Relaxed surfaces of Ca3Al2Si3O12 (Ia-3d)

Miller indices refer to the conventional cell with roughly a = 11.8 Å. A slab's termination, or an adsorbate's site, needn't be the most stable one. Unless it was free, the lattice is the bulk crystal's, which may come from another functional.

A (210) slab (32 Al, 48 Ca, 192 O and 48 Si atoms), relaxed in r2SCAN with the first 120 atoms held:
320
Lattice="11.8457 0 0 0 26.4877 0 0 0 25.6151" pbc="T T F"
O 5.389 10.99 11.003
O 0.534 24.234 11.003
O 8.35 12.764 11.088
O 9.419 26.008 11.088
O 10.675 1.969 11.208
O 7.094 15.213 11.208
O 11.392 6.66 11.437
O 0.534 11.801 11.409
O 6.376 19.904 11.437
O 5.389 25.045 11.409
Al 2.961 1.324 11.483
Al 8.884 1.324 11.483
Ca 2.961 4.635 11.483
Si 8.884 4.635 11.483
Ca 1.481 7.946 11.483
Si 4.442 7.946 11.483
Ca 7.404 7.946 11.483
Si 10.365 7.946 11.483
O 11.392 9.232 11.529
Ca 2.961 11.257 11.483
Si 8.884 11.257 11.483
Al 2.961 14.568 11.483
Al 8.884 14.568 11.483
Ca 2.961 17.879 11.483
Si 8.884 17.879 11.483
Si 1.481 21.19 11.483
Ca 4.442 21.19 11.483
Si 7.404 21.19 11.483
Ca 10.365 21.19 11.483
O 6.376 22.476 11.529
Ca 2.961 24.501 11.483
Si 8.884 24.501 11.483
O 0.534 4.091 11.558
O 5.389 17.335 11.558
O 7.094 0.68 11.758
O 10.675 13.924 11.758
O 8.35 3.129 11.878
O 9.419 16.373 11.878
O 5.389 4.902 11.963
O 0.534 18.146 11.963
Si 0 2.649 12.145
Ca 5.923 2.649 12.145
Ca 0 15.893 12.145
Si 5.923 15.893 12.145
O 1.171 1.491 12.164
O 7.714 10.32 12.163
O 4.752 14.735 12.164
O 10.055 23.564 12.163
O 3.415 6.945 12.291
O 2.508 20.189 12.291
O 5.469 8.754 12.485
O 0.453 21.998 12.485
O 10.055 11.276 12.641
O 7.714 24.52 12.641
O 3.496 2.723 12.69
O 2.427 15.967 12.69
O 3.415 0.046 12.846
O 9.338 7.901 12.769
Al 0 10.595 12.808
Al 5.923 10.595 12.808
O 2.508 13.29 12.846
O 8.431 21.145 12.769
Al 0 23.839 12.808
Al 5.923 23.839 12.808
O 9.419 5.223 12.926
O 8.35 18.467 12.926
O 1.791 9.914 12.974
O 4.132 23.158 12.974
O 6.376 12.436 13.131
O 11.392 25.68 13.131
O 9.338 1.001 13.324
O 8.431 14.245 13.324
Ca 0 5.298 13.47
Si 5.923 5.298 13.47
O 7.094 6.455 13.451
O 4.132 10.87 13.452
Si 0 18.541 13.47
Ca 5.923 18.541 13.47
O 10.675 19.699 13.451
O 1.791 24.114 13.452
O 11.311 3.044 13.652
O 2.427 4.817 13.737
O 6.457 16.288 13.652
O 3.496 18.061 13.737
O 1.171 7.266 13.857
O 4.752 20.51 13.857
Ca 1.481 0 14.132
Si 4.442 0 14.132
Ca 7.404 0 14.132
Si 10.365 0 14.132
Si 2.961 3.311 14.132
Ca 8.884 3.311 14.132
O 6.457 3.855 14.057
Al 2.961 6.622 14.132
Al 8.884 6.622 14.132
Si 2.961 9.933 14.132
Ca 8.884 9.933 14.132
O 0.453 11.958 14.086
Si 1.481 13.244 14.132
Ca 4.442 13.244 14.132
Si 7.404 13.244 14.132
Ca 10.365 13.244 14.132
Si 2.961 16.555 14.132
Ca 8.884 16.555 14.132
O 11.311 17.099 14.057
Al 2.961 19.866 14.132
Al 8.884 19.866 14.132
Si 2.961 23.177 14.132
Ca 8.884 23.177 14.132
O 5.469 25.202 14.086
O 5.469 1.286 14.178
O 11.311 9.389 14.206
O 0.453 14.53 14.178
O 6.457 22.633 14.206
O 4.752 5.977 14.407
O 1.171 19.221 14.407
O 3.496 8.426 14.527
O 2.427 21.67 14.527
O 6.457 10.2 14.612
O 11.311 23.444 14.612
O 2.8 3.303 7.694
Ca 4.89 3.941 7.744
O 3.123 16.547 7.694
Ca 1.032 17.185 7.744
O 8.25 7.937 7.767
O 9.518 21.181 7.767
O 6.205 1.965 7.939
O 11.563 15.209 7.939
O 3.768 0.048 8.014
O 8.451 3.575 8.007
O 2.155 13.292 8.014
O 9.317 16.819 8.007
Ca 6.077 7.832 8.087
O 10.593 9.201 8.146
Ca 11.692 21.076 8.087
O 7.175 22.444 8.146
O 3.346 7.48 8.185
O 2.577 20.724 8.185
O 6.346 5.656 8.401
O 11.422 18.9 8.401
Ca 8.671 5.86 8.507
Si 11.572 8.002 8.483
O 4.818 9.632 8.544
Ca 9.097 19.104 8.507
Si 6.197 21.246 8.483
O 1.105 22.876 8.544
O 11.23 6.49 8.616
O 4.7 12.05 8.576
O 6.538 19.734 8.616
O 1.223 25.294 8.576
Al 5.117 0.835 8.714
O 0.653 1.649 8.71
Al 0.806 14.079 8.714
O 5.27 14.893 8.71
Si 1.719 2.877 8.832
Si 4.204 16.121 8.832
Si 7.422 2.709 8.873
Ca 10.544 2.805 8.916
O 0.587 4.123 8.946
O 1.127 8.635 8.935
Al 3.145 9.246 8.928
O 7.031 11.756 8.865
Si 3.203 12.414 8.895
Ca 8.938 12.639 8.875
Ca 7.225 16.048 8.916
Si 10.347 15.953 8.873
O 5.336 17.367 8.946
O 4.796 21.878 8.935
Al 2.778 22.49 8.928
O 10.737 24.999 8.865
Si 2.72 25.658 8.895
Ca 8.83 25.883 8.875
Al 8.751 9.102 8.974
Al 9.017 22.345 8.974
Si 3.01 6.237 9.092
O 2.403 10.92 9.139
Si 2.913 19.481 9.092
O 3.52 24.164 9.139
O 11.4 12.858 9.292
O 6.368 26.102 9.292
Si 5.887 10.678 9.363
Si 0.036 23.922 9.363
O 4.062 5.147 9.498
Ca 11.841 10.618 9.493
O 1.861 18.39 9.498
Ca 5.927 23.862 9.493
O 8.427 1.593 9.607
O 7.048 9.379 9.586
O 9.342 14.837 9.607
O 10.721 22.623 9.586
O 6.387 3.483 9.894
O 11.382 16.727 9.894
O 1.752 6.167 10.043
O 9.452 10.671 10.022
O 4.17 19.411 10.043
O 8.317 23.915 10.022
O 2.641 2.653 10.205
Al 6.023 5.331 10.168
Al 11.795 5.27 10.159
O 9.394 7.956 10.213
O 3.282 15.896 10.205
Al 5.974 18.514 10.159
Al 11.745 18.575 10.168
O 8.374 21.2 10.213
Ca 0.158 0.086 10.348
O 10.036 4.639 10.297
Ca 5.765 13.329 10.348
O 7.732 17.883 10.297
O 3.334 13.133 10.381
O 2.589 26.377 10.381
O 5.418 7.139 10.475
O 0.505 20.383 10.475
O 4.853 1.1 10.558
O 1.07 14.344 10.558
O 3.366 8.885 10.67
O 2.557 22.129 10.67
O 7.747 5.615 10.812
O 10.021 18.859 10.812
Si 11.782 13.189 10.88
Si 5.987 26.432 10.88
Ca 5.721 8.001 14.68
Ca 0.202 21.245 14.68
O 1.789 2.394 14.792
O 10.621 6.883 14.819
Si 0.014 7.954 14.773
O 4.134 15.637 14.792
O 7.148 20.126 14.819
Si 5.908 21.198 14.773
O 8.464 12.209 14.889
O 9.304 25.453 14.889
O 4.162 3.29 15.262
O 1.761 16.533 15.262
O 3.452 0.03 15.402
O 10.939 0.878 15.351
O 8.46 5.441 15.44
O 2.471 13.274 15.402
O 6.83 14.122 15.351
O 9.308 18.685 15.44
Al 5.912 2.695 15.479
Al 0.01 15.939 15.479
O 8.046 1.749 15.568
O 2.453 10.565 15.595
O 9.723 14.993 15.568
O 3.47 23.809 15.595
Al 0.146 2.833 15.672
Al 5.777 16.077 15.672
O 0.508 4.616 15.922
O 8.191 8.287 15.889
O 5.415 17.86 15.922
O 9.578 21.531 15.889
O 2.697 6.246 15.994
O 4.751 11.735 16.033
O 3.226 19.49 15.994
O 1.171 24.979 16.033
O 0.703 8.399 16.128
Si 5.948 10.648 16.115
O 5.22 21.643 16.128
Si 11.821 23.892 16.115
O 10.179 3.054 16.22
Ca 11.843 10.457 16.207
O 7.589 16.298 16.22
Ca 5.926 23.701 16.207
Si 9.5 1.609 16.316
Si 8.268 14.853 16.316
O 6.543 3.952 16.643
Al 2.967 12.033 16.63
O 10.597 12.638 16.582
O 11.226 17.196 16.643
Al 2.956 25.277 16.63
O 7.172 25.882 16.582
Ca 4.558 5.072 16.652
O 9.513 10.419 16.667
Al 8.707 12.036 16.69
Ca 1.365 18.316 16.652
O 8.256 23.663 16.667
Al 9.062 25.28 16.69
Si 7.578 5.224 16.815
O 5.54 9.173 16.779
Si 10.19 18.468 16.815
O 0.383 22.417 16.779
O 5.437 1.51 16.924
Si 1.687 5.21 16.912
O 6.383 6.485 16.931
O 0.486 14.754 16.924
Si 4.236 18.454 16.912
O 11.386 19.729 16.931
O 7.059 11.382 17.033
O 10.709 24.626 17.033
Si 5.801 -0.002 17.067
Ca 2.821 1.924 17.1
O 0.651 1.987 17.122
Si 0.122 13.242 17.067
Ca 3.102 15.168 17.1
O 5.272 15.231 17.122
Si 9.152 8.908 17.222
Si 8.617 22.152 17.222
Ca 10.578 5.91 17.259
Ca 2.292 7.971 17.334
Al 6.878 8.111 17.258
Ca 7.19 19.154 17.259
Ca 3.631 21.214 17.334
Al 10.89 21.355 17.258
O 9.482 0.437 17.423
O 1.123 12.074 17.408
O 8.286 13.68 17.423
O 4.8 25.318 17.408
O 2.735 4.166 17.536
O 3.188 17.41 17.536
O 10.441 8.12 17.575
O 7.327 21.364 17.575
Ca 0.201 0.024 17.787
Ca 5.722 13.268 17.787
O 3.544 13.02 17.93
O 2.379 26.264 17.93
O 8.554 5.317 18.037
O 1.031 6.223 17.967
O 9.214 18.561 18.037
O 4.892 19.467 17.967
O 7.967 8.852 18.34
O 9.802 22.096 18.34

A (411) slab (32 Al, 48 Ca, 192 O and 48 Si atoms), relaxed in r2SCAN with the first 120 atoms held:
320
Lattice="16.7523 0 0 -8.3762 17.7685 0 0 0 26.1035" pbc="T T F"
O 0.057 10.92 11.016
O 9.963 0.274 11.068
Si 2.094 3.455 11.189
Si 10.47 3.455 11.189
O 5.832 9.185 11.163
Ca 2.094 12.339 11.189
Ca 10.47 12.339 11.189
O 5.832 15.494 11.214
O 1.587 6.636 11.31
O 0.057 13.758 11.361
Ca 3.141 0 11.538
Si 11.517 0 11.538
Ca 1.047 8.884 11.538
Si 9.423 8.884 11.538
O 3.242 16.125 11.523
O -3.3 16.206 11.466
O 13.263 5.587 11.613
O 9.075 14.363 11.575
O -2.601 10.941 11.698
O 1.644 1.976 11.755
O 4.245 6.191 11.827
O -0.888 17.054 11.766
Al 0 0.987 11.887
Al 8.376 0.987 11.887
O -0.946 2.661 11.912
Al -4.188 9.871 11.887
Al 4.188 9.871 11.887
O 4.131 13.552 11.946
O -7.431 17.081 11.861
O 15.108 -0.002 12.018
O 9.265 2.688 12.007
O 10.977 8.802 12.075
Si 5.235 1.974 12.236
Ca 13.611 1.974 12.236
O 5.134 3.618 12.25
O -0.698 5.38 12.198
Si -1.047 10.859 12.236
Ca 7.329 10.859 12.236
O -4.886 14.156 12.16
O 11.676 3.537 12.307
O 8.319 5.984 12.412
O 6.789 13.107 12.464
O 2.544 4.249 12.559
Ca -2.094 7.404 12.585
Ca 6.282 7.404 12.585
O 2.544 10.558 12.61
Si -2.094 16.288 12.585
Si 6.282 16.288 12.585
O 6.789 1.701 12.706
O 8.319 8.823 12.758
Si -1.047 3.949 12.934
Ca 7.329 3.949 12.934
O 5.134 11.189 12.919
O -5.077 11.27 12.862
Ca -3.141 12.833 12.934
Si 5.235 12.833 12.934
O 11.866 0.651 13.009
O -0.698 9.427 12.971
O 10.977 6.005 13.094
O 4.131 1.255 13.223
O 9.265 12.119 13.162
O -1.644 14.809 13.151
Al 4.188 4.936 13.283
Al 12.564 4.936 13.283
O 4.245 8.616 13.342
O -0.946 12.146 13.257
Al 0 13.82 13.283
Al 8.376 13.82 13.283
O 0.946 15.494 13.308
O 1.644 12.831 13.414
O 7.488 15.521 13.403
O 14.151 3.866 13.471
O 9.075 0.444 13.594
Ca 1.047 5.923 13.632
Si 9.423 5.923 13.632
O -3.49 9.221 13.556
Si -5.235 14.807 13.632
Ca 3.141 14.807 13.632
O -5.134 16.45 13.646
O 5.077 16.37 13.703
O 0.057 1.049 13.808
O 1.587 8.171 13.86
Ca 2.094 2.468 13.981
Ca 10.47 2.468 13.981
O 5.832 5.622 14.006
Si 2.094 11.352 13.981
Si 10.47 11.352 13.981
O -2.544 17.082 13.955
O -6.789 14.533 14.102
O 0.057 3.887 14.154
O 3.242 6.254 14.315
O 13.453 6.335 14.258
Si 3.141 7.897 14.33
Ca 11.517 7.897 14.33
Ca -7.329 16.781 14.33
Si 1.047 16.781 14.33
O 9.075 4.492 14.367
O 4.886 13.484 14.405
O 14.151 1.07 14.49
O 10.02 9.873 14.547
O -0.888 7.183 14.558
O -4.131 14.088 14.619
Al 4.188 0 14.679
Al 12.564 0 14.679
O 4.131 3.68 14.738
O 9.322 7.21 14.653
Al 0 8.884 14.679
Al 8.376 8.884 14.679
O 7.431 10.558 14.704
O 6.732 7.895 14.81
O 0.888 10.585 14.799
O 2.601 16.699 14.867
Ca 7.329 0.987 15.028
Si 15.705 0.987 15.028
O 11.866 4.285 14.952
Si -3.141 9.871 15.028
Ca 5.235 9.871 15.028
O -3.242 11.515 15.042
O 7.678 13.277 14.99
O 3.3 11.434 15.099
O 2.621 7.859 7.281
O 0.871 14.234 7.252
O 7.004 16.187 7.322
O 12.083 3.441 7.535
O 7.392 14.778 7.517
O -6.496 15.035 7.614
O -0.324 17.262 7.583
O 4.276 5.317 7.732
O -4.373 10.774 7.696
Ca -4.955 16.974 7.691
O -7.313 17.597 7.708
Al 8.722 15.995 7.825
Al 4.072 6.968 7.897
O 4.999 11.322 7.905
O 11.692 0.714 7.966
O 4.819 0.807 8.016
Al 0.486 15.83 7.951
O 0.983 2.51 8.077
Ca 9.162 7.98 8.055
O 8.384 3.056 8.204
Ca 10.222 4.338 8.237
Ca 2.143 4.397 8.236
O -2.257 7.755 8.246
Ca 3.353 10.056 8.209
O 1.457 11.532 8.273
Ca 9.397 1.083 8.417
O 9.753 10.309 8.353
Si 1.153 13.164 8.402
O 11.434 8.393 8.534
O 14.211 1.525 8.557
O 8.812 6.016 8.581
Si 1.633 7.582 8.556
O 5.057 8.225 8.613
Al 12.591 2.245 8.708
O 0.629 6.359 8.655
Al 12.89 7.491 8.708
Si 11.355 10.092 8.67
Si 1.169 1.072 8.775
Si -6.193 14.147 8.923
O -3.592 15.792 8.882
O 1.914 16.522 8.851
Si 3.408 17.178 8.865
O 7.432 9.143 8.959
O -0.465 12.696 9.039
O 4.446 15.978 9.016
O 5.772 2.976 9.053
O 1.176 9.053 9.115
O -1.449 9.999 9.139
Ca -3.14 11.797 9.137
Ca -1.049 2.955 9.248
O 12.567 5.866 9.194
Al 0.145 10.689 9.2
Ca -2.005 17.364 9.16
Al 4.313 1.895 9.277
Al 8.29 10.66 9.28
O 9.382 13.098 9.255
O 2.67 0.863 9.405
Si 7.356 2.945 9.424
O 3 6.772 9.388
Si 5.23 11.86 9.37
O -4.817 13.461 9.432
O -0.572 15.264 9.361
Ca 6.395 17.381 9.395
Si -1.817 8.481 9.617
O 5.088 13.457 9.576
O 2.081 13.785 9.551
O 8.32 15.963 9.635
O -1.586 5.218 9.709
Si 6.233 8.379 9.745
O 10.899 2.646 9.846
O 6.879 11.626 9.805
Ca 5.222 4.901 9.881
Ca 7.274 13.928 9.859
O 0.001 0.961 9.959
O 3.296 3.382 10.035
O 13.407 3.382 10.1
Si 13.631 4.966 10.135
Si -0.954 13.889 10.116
O -5.985 15.531 10.1
O 7.734 1.511 10.165
O -4.923 10.546 10.219
O 12.473 0.397 10.31
Al 8.383 5.886 10.315
O 6.676 6.889 10.274
O 4.115 11.066 10.348
Al -3.927 14.894 10.34
O 0.93 4.252 10.361
O 7.423 4.288 10.436
Al -0.032 5.847 10.424
O 9.278 7.66 10.515
O -3.27 8.406 10.512
O -2.489 13.67 10.531
Al 4.353 14.832 10.475
O -0.772 7.699 10.596
O 10.027 4.933 10.67
O 4.902 1.255 10.842
O 9.075 10.353 10.875
Si -7.421 15.785 10.879
Ca 1.005 15.862 10.945
Ca 11.317 6.729 10.955
Si 3.111 7.012 11.022
O 3.239 8.605 11.023
O -0.059 13.917 15.216
O 6.885 3.251 15.291
Ca 6.245 15.11 15.306
O 2.503 0.634 15.405
Si -2.109 6.419 15.376
Si 6.214 6.438 15.377
O 10.918 12.101 15.364
Ca -2.057 15.29 15.353
O -1.606 9.567 15.506
O -0.052 16.755 15.557
O 5.194 1.352 15.733
Si 5.284 3.012 15.728
Si 7.354 11.832 15.745
O 11.735 1.365 15.801
O 3.461 8.588 15.754
Ca -0.972 11.842 15.836
Ca 13.669 3.038 15.898
O -1.658 4.965 15.921
O 2.645 13.96 15.877
O -0.859 2.245 15.998
Al 8.388 4.208 16.029
O -4.258 9.254 16.008
O 7.401 17.366 15.961
O 9.21 1.925 16.139
O 0.945 5.57 16.146
Al 4.144 12.738 16.093
Al -4.247 12.824 16.064
Al -0.022 3.936 16.173
O 7.43 5.719 16.224
O -4.103 16.549 16.153
O 5.811 11.81 16.28
O 1.706 2.914 16.38
Si 11.569 4.961 16.425
O 11.632 6.606 16.372
O 0.696 8.339 16.435
Ca 9.46 13.703 16.389
Si 1.079 13.775 16.436
O 4.875 16.929 16.386
Ca 3.113 4.84 16.497
O 5.115 6.627 16.625
O 8.424 8.815 16.608
O 9.987 4.689 16.802
O -2.622 7.205 16.767
Si 10.59 1.17 16.908
Si 2.156 1.38 16.875
Ca 10.317 10.337 16.949
O -2.683 13.737 16.939
Ca 2.129 10.558 17.018
O 8.426 11.74 16.951
O -5.214 14.053 16.965
O 0.77 12.37 17.106
O -6.622 16.057 17.136
O 5.03 3.709 17.163
Si 0.996 6.867 17.18
O 5.213 14.338 17.2
Si -5.031 15.636 17.156
Si 5.981 17.711 17.25
Ca 9.562 6.895 17.326
Al 12.435 7.998 17.298
O 5.823 9.156 17.318
O 7.736 15.019 17.344
Ca 3.201 15.605 17.267
Al 0.142 16.65 17.344
Al 3.864 7.977 17.355
O 1.846 17.445 17.392
O 12.676 4.437 17.463
Si 7.168 8.4 17.484
O 0.961 15.054 17.475
Al 8.514 16.747 17.501
O 0.84 0.638 17.586
O 13.957 1.414 17.625
O -4.435 11.552 17.64
O 2.576 6.766 17.663
Ca -1.137 8.742 17.735
O 3.59 12.136 17.654
O -1.562 16.036 17.703
Ca 5.221 0.259 17.839
Si 8.601 2.082 17.766
O 7.881 3.499 17.806
O 7.732 0.712 17.896
O 3.339 1.278 17.927
O -0.453 3.898 17.959
O 10.896 8.44 18.013
O -1.746 11.02 17.968
Si -3.249 10.624 18.094
Ca 6.33 5.174 18.155
Ca -1.953 5.378 18.175
Si 6.504 14.24 18.197
Si -2.55 14.781 18.23
O 10.173 2.011 18.293
O -0.136 6.832 18.33
O 3.501 9.286 18.414
O 6.973 17.18 18.421
Ca -0.726 1.928 18.494
O 7.427 7.274 18.543
O -3.35 9.087 18.525
Ca 4.977 10.917 18.544
O -4.001 15.706 18.482

A (210) slab (32 Al, 48 Ca, 192 O and 48 Si atoms), relaxed in r2SCAN with the first 140 atoms held:
320
Lattice="11.8457 0 0 0 26.4877 0 0 0 27.3037" pbc="T T F"
O 9.338 11.597 11.519
O 8.431 24.84 11.519
O 10.675 3.807 11.647
O 1.791 8.221 11.648
O 7.094 17.05 11.647
O 4.132 21.465 11.648
Si 0 2.649 11.665
Ca 5.923 2.649 11.665
Ca 0 15.893 11.665
Si 5.923 15.893 11.665
O 6.457 0.395 11.847
O 11.311 13.639 11.847
O 3.496 2.169 11.932
O 2.427 15.413 11.932
O 4.752 4.618 12.052
O 1.171 17.862 12.052
Si 2.961 0.662 12.327
Ca 8.884 0.662 12.327
O 11.311 1.206 12.253
Al 2.961 3.973 12.327
Al 8.884 3.973 12.327
Si 2.961 7.284 12.327
Ca 8.884 7.284 12.327
O 5.469 9.309 12.282
Ca 1.481 10.595 12.327
Si 4.442 10.595 12.327
Ca 7.404 10.595 12.327
Si 10.365 10.595 12.327
Si 2.961 13.906 12.327
Ca 8.884 13.906 12.327
O 6.457 14.45 12.253
Al 2.961 17.217 12.327
Al 8.884 17.217 12.327
Si 2.961 20.528 12.327
Ca 8.884 20.528 12.327
O 0.453 22.553 12.282
Si 1.481 23.839 12.327
Ca 4.442 23.839 12.327
Si 7.404 23.839 12.327
Ca 10.365 23.839 12.327
O 6.457 6.74 12.402
O 5.469 11.881 12.373
O 11.311 19.984 12.402
O 0.453 25.125 12.373
O 1.171 3.329 12.603
O 4.752 16.573 12.603
O 2.427 5.778 12.723
O 3.496 19.021 12.723
O 11.311 7.551 12.808
O 6.457 20.795 12.808
O 7.094 4.14 13.008
Ca 0 5.298 12.99
Si 5.923 5.298 12.99
O 1.791 12.969 13.007
O 10.675 17.384 13.008
Si 0 18.541 12.99
Ca 5.923 18.541 12.99
O 4.132 26.213 13.007
O 9.338 9.594 13.136
O 8.431 22.838 13.136
O 11.392 11.403 13.329
O 6.376 24.647 13.329
O 1.791 0.681 13.485
O 9.419 5.372 13.534
O 4.132 13.925 13.485
O 8.35 18.616 13.534
O 3.415 10.549 13.613
O 2.508 23.793 13.613
Al 0 0 13.652
Al 5.923 0 13.652
O 9.338 2.694 13.69
Al 0 13.244 13.652
Al 5.923 13.244 13.652
O 8.431 15.938 13.69
O 3.496 7.872 13.77
O 7.714 12.563 13.818
O 2.427 21.116 13.77
O 10.055 25.807 13.818
O 5.469 1.841 13.975
O 0.453 15.084 13.975
O 3.415 3.65 14.168
O 2.508 16.894 14.168
O 7.714 0.275 14.296
Si 0 7.946 14.314
Ca 5.923 7.946 14.314
O 1.171 9.104 14.296
O 10.055 13.519 14.296
Ca 0 21.19 14.314
Si 5.923 21.19 14.314
O 4.752 22.348 14.296
O 5.389 5.693 14.496
O 0.534 18.937 14.496
O 8.35 7.466 14.581
O 9.419 20.71 14.581
O 7.094 9.915 14.701
O 10.675 23.159 14.701
O 11.392 1.363 14.931
O 0.534 6.504 14.902
O 6.376 14.607 14.931
O 5.389 19.748 14.902
Ca 1.481 2.649 14.976
Si 4.442 2.649 14.976
Ca 7.404 2.649 14.976
Si 10.365 2.649 14.976
O 11.392 3.935 15.022
Ca 2.961 5.96 14.976
Si 8.884 5.96 14.976
Al 2.961 9.271 14.976
Al 8.884 9.271 14.976
Ca 2.961 12.582 14.976
Si 8.884 12.582 14.976
Si 1.481 15.893 14.976
Ca 4.442 15.893 14.976
Si 7.404 15.893 14.976
Ca 10.365 15.893 14.976
O 6.376 17.179 15.022
Ca 2.961 19.204 14.976
Si 8.884 19.204 14.976
Al 2.961 22.515 14.976
Al 8.884 22.515 14.976
Ca 2.961 25.826 14.976
Si 8.884 25.826 14.976
O 5.389 12.037 15.051
O 0.534 25.281 15.051
O 10.675 8.626 15.251
O 7.094 21.87 15.251
O 9.419 11.075 15.372
O 8.35 24.319 15.372
O 0.534 12.849 15.456
O 5.389 26.092 15.456
Ca 0 10.595 15.638
Si 5.923 10.595 15.638
Si 0 23.839 15.638
Ca 5.923 23.839 15.638
O 7.714 5.022 15.656
O 4.752 9.437 15.657
O 10.055 18.266 15.656
O 1.171 22.681 15.657
O 3.415 1.647 15.784
O 2.508 14.891 15.784
O 6.375 10.543 7.409
O 11.395 23.902 7.379
Ca 9.951 6.341 7.974
O 8.612 7.901 8.16
O 9.269 21.079 8.201
O 9.338 18.769 8.449
O 7.545 1.785 8.523
O 8.401 5.008 8.461
Al 6.028 2.591 8.613
O 5.16 17.774 8.556
O 0.208 4.847 8.744
O 8.639 16.028 8.715
Si 11.84 23.865 8.848
O 9.973 2.661 8.86
O 2.384 6.566 8.936
Ca 11.632 10.384 8.883
Si 5.898 10.653 8.885
O 3.341 19.784 9.009
O 1.931 10.553 9.063
O 4.61 11.749 9.087
O 8.465 23.441 9.136
Ca 6.359 23.526 9.083
O 1.35 25.025 9.052
O 9.363 10.202 9.168
Ca 7.38 17.784 9.18
Si 8.929 8.68 9.488
Ca 3.178 8.798 9.533
O 10.725 12.225 9.468
Si 8.859 21.844 9.519
O 7.017 25.62 9.473
Si 8.763 1.863 9.55
Al 11.069 3.697 9.571
O 5.419 9.215 9.609
O 11.032 14.736 9.556
Si 4.376 18.666 9.592
Ca 2.614 21.746 9.568
O 0.525 22.5 9.605
O 5.217 1.327 9.734
Ca 2.877 2.241 9.669
O 6.282 3.985 9.714
Si 7.465 5.25 9.721
Si 1.411 5.553 9.691
Ca 4.421 5.553 9.715
Si 9.394 15.135 9.743
Ca 3.422 15.516 9.651
Si 10.31 18.636 9.746
O 6.416 6.514 9.782
Al 8.92 11.843 9.775
Al 2.924 11.873 9.81
O 11.365 17.404 9.828
Ca 1.353 18.67 9.811
O 11.361 19.918 9.803
Al 8.891 25.064 9.786
O 9.368 0.355 9.92
O 7.101 11.372 9.904
O 1.334 13.031 9.914
O 10.706 24.609 9.917
O 10.374 7.883 10.043
O 8.586 13.659 9.978
Al 2.761 25.212 10.037
O 0.453 2.443 10.123
O 7.405 21.25 10.129
O 4.579 25.286 10.109
Ca 11.761 0.018 10.216
Si 11.623 13.348 10.201
O 5.457 15.48 10.187
Ca 5.919 13.261 10.293
Si 5.873 26.398 10.316
O 2.451 4.368 10.363
O 3.327 17.603 10.468
O 5.469 19.406 10.62
O 2.37 0.232 10.849
O 0.443 6.199 10.816
O 7.852 8.602 10.773
O 9.922 21.915 10.818
Al 6.014 7.992 10.863
O 3.574 13.353 10.907
Al 11.738 21.254 10.919
O 8.451 5.233 11.042
O 9.22 18.558 11.018
O 8.371 2.494 11.051
O 3.369 10.664 11.134
O 2.547 23.834 11.072
O 4.132 7.296 11.17
Al 11.835 7.938 11.179
O 1.765 20.564 11.204
Al 5.921 21.058 11.16
O 11.429 9.807 11.335
O 9.459 15.771 11.284
O 6.314 23.111 11.314
O 5.506 3.437 15.968
O 0.391 16.62 15.989
O 3.537 23.96 16.02
Al 5.912 5.306 16.125
O 10.055 5.948 16.134
Al 11.843 18.674 16.144
O 7.688 19.167 16.1
O 9.292 2.58 16.17
O 8.47 15.898 16.232
O 2.528 8.011 16.262
O 2.449 10.75 16.253
O 3.297 21.173 16.285
Al 0.091 5.252 16.441
Al 5.815 18.478 16.385
O 9.497 26.378 16.397
O 1.929 4.641 16.531
O 6.365 7.045 16.487
O 8.293 13.012 16.455
O 3.999 17.817 16.486
O 11.392 20.325 16.684
O 9.25 22.129 16.836
O 8.374 8.876 16.941
Si 11.796 13.334 16.988
Ca 11.841 26.471 17.01
Ca 5.838 13.225 17.088
O 11.38 24.252 17.117
Si 5.701 26.383 17.103
O 6.375 10.801 17.181
O 10.502 14.446 17.195
O 1.482 18.482 17.174
O 4.451 5.361 17.261
Al 8.684 14.52 17.267
O 2.663 26.072 17.326
O 7.257 0.213 17.39
O 1.178 1.872 17.4
O 3.445 12.889 17.384
O 4.783 15.122 17.387
Al 2.997 1.401 17.528
Al 8.847 1.371 17.494
O 0.493 6.73 17.522
Al 2.968 14.668 17.518
O 5.438 19.813 17.501
Ca 7.276 21.062 17.493
O 5.442 22.327 17.475
Si 7.334 7.691 17.612
Ca 10.344 7.69 17.589
Si 1.542 7.994 17.583
O 0.359 9.259 17.59
Ca 8.8 11.003 17.635
O 11.14 11.917 17.57
Si 4.388 21.095 17.558
Si 3.472 24.597 17.56
O 11.342 4.029 17.695
Al 5.146 9.547 17.733
O 6.448 17.232 17.699
Ca 8.537 17.985 17.736
Si 10.299 21.066 17.712
Ca 9.345 24.216 17.652
O 5.109 24.996 17.748
O 4.802 1.019 17.836
Ca 9.101 4.446 17.771
Si 3.007 4.563 17.816
Si 2.84 11.381 17.754
O 1.095 14.112 17.831
Si 2.937 17.888 17.785
O 3.44 3.042 18.136
Ca 1.457 21.948 18.124
O 10.533 1.495 18.216
O 7.854 2.691 18.241
Ca 0.436 16.206 18.22
O 2.542 16.291 18.168
O 7.273 14.707 18.251
O 9.264 19.947 18.295
Si 11.821 2.591 18.419
Ca 5.709 2.86 18.421
O 8.306 6.677 18.368
O 4.05 10.583 18.443
Si 5.918 15.866 18.456
O 6.131 8.397 18.56
O 2.716 23.703 18.589
Al 0.105 10.653 18.691
O 11.082 21.958 18.748
O 2.478 8.236 18.842
O 1.622 11.459 18.78
O 3.415 20.963 18.855
O 2.689 5.343 19.144
O 3.347 18.653 19.103
Ca 4.028 6.903 19.33
O 0.452 2.701 19.895
O 5.472 15.83 19.924
